Relaxed structures: I4/mcm Ni2B(101) on Fm-3m Cu(100)

3 cells of Ni2B(101) on 8 of Cu(100), with [010] along [011]; the film is strained by +4.1% and +2.5% in the plane and −2.7% along its normal. The learned potential PET-MAD placed the film on the substrate, for up to three pairs of terminations. DFT then relaxed up to 6 Å on each side of the interface, with the rest of the substrate held and the rest of the film rigid, and the same atoms of each slab alone.

The interface (21 B, 56 Cu and 42 Ni atoms), relaxed in r2SCAN+rVV10:
119
Lattice="-5.0479 0 0 -2.5239 -10.0957 0 0 0 35.84" pbc="T T F"
Cu -5.048 -7.573 7.009
Cu -2.524 -7.573 7.009
Cu -5.048 -5.049 7.009
Cu -2.524 -5.049 7.009
Cu -5.048 -2.525 7.009
Cu -2.524 -2.525 7.009
Cu -2.524 -0.001 7.009
Cu 0 -0.001 7.009
Cu -6.311 -8.835 8.727
Cu -3.787 -8.835 8.727
Cu -6.311 -6.311 8.727
Cu -3.787 -6.311 8.727
Cu -3.787 -3.787 8.727
Cu -1.263 -3.787 8.727
Cu -3.787 -1.263 8.727
Cu -1.263 -1.263 8.727
Cu -5.047 -7.571 10.505
Cu -2.523 -7.571 10.505
Cu -5.047 -5.047 10.505
Cu -2.523 -5.047 10.505
Cu -5.047 -2.523 10.505
Cu -2.523 -2.523 10.505
Cu -2.523 0.001 10.505
Cu 0.001 0.001 10.505
Cu -6.31 -8.834 12.258
Cu -3.786 -8.834 12.258
Cu -6.31 -6.31 12.258
Cu -3.786 -6.31 12.258
Cu -3.786 -3.786 12.258
Cu -1.262 -3.786 12.258
Cu -3.786 -1.262 12.258
Cu -1.262 -1.262 12.258
Cu -5.042 -10.06 14.006
Cu -2.516 -10.06 14.008
Cu -5.033 -2.551 14.004
Cu -2.517 -2.549 14.004
Cu -5.066 -7.545 14.068
Cu -2.54 -7.549 14.072
Cu -5.06 -5.08 14.07
Cu -2.53 -5.081 14.054
Cu -1.23 -1.267 15.678
Cu -3.758 -1.239 15.702
Cu -6.31 -8.817 15.839
Cu -3.808 -8.806 15.801
Cu -3.765 -3.818 15.779
Cu -1.269 -3.801 15.807
Cu -6.373 -6.314 15.938
Cu -3.839 -6.319 15.964
Cu -4.952 -2.505 17.441
Cu -2.5 -2.396 17.458
Cu -5.068 -0.117 17.483
Cu -2.422 -0.034 17.488
Cu -2.605 -7.695 17.633
Cu -5.106 -4.982 17.622
Cu -2.575 -4.843 17.766
Cu -5.205 -7.652 17.878
Ni -1.23 -3.171 19.25
Ni -6.285 -9.541 19.271
Ni -3.754 -6.316 19.264
B -2.116 -1.06 19.426
Ni -3.72 -9.129 19.523
B -2.077 -7.721 19.609
Ni -6.248 -5.82 19.631
B -4.598 -4.399 19.56
Ni -3.715 -2.411 19.619
Ni -0.422 -1.074 20.62
Ni -5.386 -7.769 20.735
Ni -2.896 -4.424 20.706
B -2.074 -2.409 20.931
B -7.184 -9.159 20.994
B -4.615 -5.774 20.997
Ni -2.937 -0.452 21.22
Ni -2.934 -7.166 21.31
Ni -5.43 -3.806 21.312
Ni -3.774 -9.229 22.247
Ni -6.277 -5.84 22.265
Ni -3.732 -2.466 22.252
B -2.092 -3.855 22.535
B -4.624 -0.495 22.496
B -4.625 -7.236 22.557
Ni -6.288 -8.621 22.792
Ni -3.748 -5.235 22.805
Ni -1.214 -1.86 22.772
Ni -2.933 -7.28 23.811
Ni -5.457 -3.915 23.811
Ni -2.933 -0.549 23.811
B -4.593 -8.656 24.078
B -2.069 -5.291 24.078
B -4.593 -1.925 24.078
Ni -2.937 -10.036 24.346
Ni -5.461 -6.671 24.346
Ni -2.937 -3.306 24.346
Ni -6.267 -8.721 25.374
Ni -3.743 -5.356 25.374
Ni -1.22 -1.99 25.374
B -2.104 -6.734 25.639
B -4.628 -3.369 25.639
B -2.104 -0.004 25.639
Ni -3.755 -8.112 25.882
Ni -1.231 -4.747 25.882
Ni -3.755 -1.381 25.882
Ni -5.443 -6.782 26.866
Ni -2.919 -3.417 26.866
Ni -0.395 -0.051 26.866
B -2.076 -8.168 27.199
B -4.6 -4.802 27.199
B -2.076 -1.437 27.199
Ni -5.433 -9.546 27.497
Ni -2.909 -6.18 27.497
Ni -5.433 -2.815 27.497
Ni -3.667 -8.234 28.487
Ni -6.191 -4.869 28.487
Ni -3.667 -1.503 28.487
B -7.152 -9.578 28.634
B -4.628 -6.213 28.634
B -2.104 -2.848 28.634
Ni -6.238 -7.649 28.888
Ni -3.714 -4.283 28.888
Ni -1.19 -0.918 28.888

The strained slab of I4/mcm Ni2B(101) alone (21 B and 42 Ni atoms), relaxed in r2SCAN+rVV10:
63
Lattice="-5.0479 0 0 -2.5239 -10.0957 0 0 0 23.04" pbc="T T F"
Ni -6.276 -9.687 6.702
Ni -3.752 -6.322 6.702
Ni -1.228 -2.958 6.702
B -2.122 -7.766 6.973
B -4.647 -4.401 6.973
B -2.122 -1.035 6.972
Ni -3.697 -9.095 7.118
Ni -6.221 -5.729 7.118
Ni -3.695 -2.363 7.117
Ni -5.456 -7.78 8.11
Ni -2.932 -4.415 8.109
Ni -0.408 -1.05 8.109
B -7.142 -9.166 8.401
B -4.619 -5.801 8.401
B -2.094 -2.435 8.401
Ni -2.939 -7.165 8.716
Ni -5.463 -3.799 8.717
Ni -2.939 -0.434 8.716
Ni -3.766 -9.204 9.707
Ni -6.29 -5.839 9.707
Ni -3.766 -2.474 9.707
B -4.642 -7.226 9.969
B -2.118 -3.86 9.969
B -4.642 -0.495 9.969
Ni -6.288 -8.604 10.221
Ni -3.764 -5.239 10.221
Ni -1.241 -1.874 10.221
Ni -2.951 -7.286 11.252
Ni -5.474 -3.921 11.252
Ni -2.95 -0.556 11.252
B -4.61 -8.662 11.519
B -2.086 -5.297 11.519
B -4.61 -1.932 11.519
Ni -2.954 -10.042 11.788
Ni -5.478 -6.677 11.788
Ni -2.954 -3.312 11.788
Ni -6.284 -8.727 12.815
Ni -3.76 -5.362 12.815
Ni -1.236 -1.996 12.815
B -2.121 -6.74 13.08
B -4.645 -3.375 13.08
B -2.121 -0.01 13.08
Ni -3.772 -8.118 13.323
Ni -1.248 -4.753 13.323
Ni -3.772 -1.388 13.323
Ni -5.46 -6.788 14.307
Ni -2.936 -3.423 14.307
Ni -0.412 -0.057 14.307
B -2.093 -8.174 14.641
B -4.617 -4.808 14.641
B -2.093 -1.443 14.641
Ni -5.45 -9.552 14.939
Ni -2.926 -6.186 14.939
Ni -5.45 -2.821 14.939
Ni -3.684 -8.24 15.928
Ni -6.208 -4.875 15.928
Ni -3.684 -1.509 15.928
B -7.169 -9.585 16.076
B -4.645 -6.219 16.076
B -2.121 -2.854 16.076
Ni -6.255 -7.655 16.329
Ni -3.731 -4.289 16.329
Ni -1.207 -0.924 16.329
